Relaxed crystal structures

NaCuO (Cmcm), relaxed in HSE06:
{"group": "Cmcm", "cell": {"a": 4.274, "b": 9.642, "c": 4.953}, "sites": [["Na", "4c", 0, 0.2824, 0.25], ["Cu", "4a", 0, 0, 0], ["O", "4c", 0, 0.8608, 0.25]]}

KCuO (Pnma), relaxed in HSE06:
{"group": "Pnma", "cell": {"a": 9.187, "b": 5.011, "c": 5.543}, "sites": [["Cu", "4a", 0, 0, 0], ["O", "4c", 0.075, 0.25, 0.203], ["K", "4c", 0.1545, 0.75, 0.4868]]}

RbCuO (Pnma), relaxed in HSE06:
{"group": "Pnma", "cell": {"a": 9.673, "b": 5.069, "c": 5.767}, "sites": [["Cu", "4a", 0, 0, 0], ["O", "4c", 0.07, 0.25, 0.1936], ["Rb", "4c", 0.1561, 0.75, 0.4841]]}
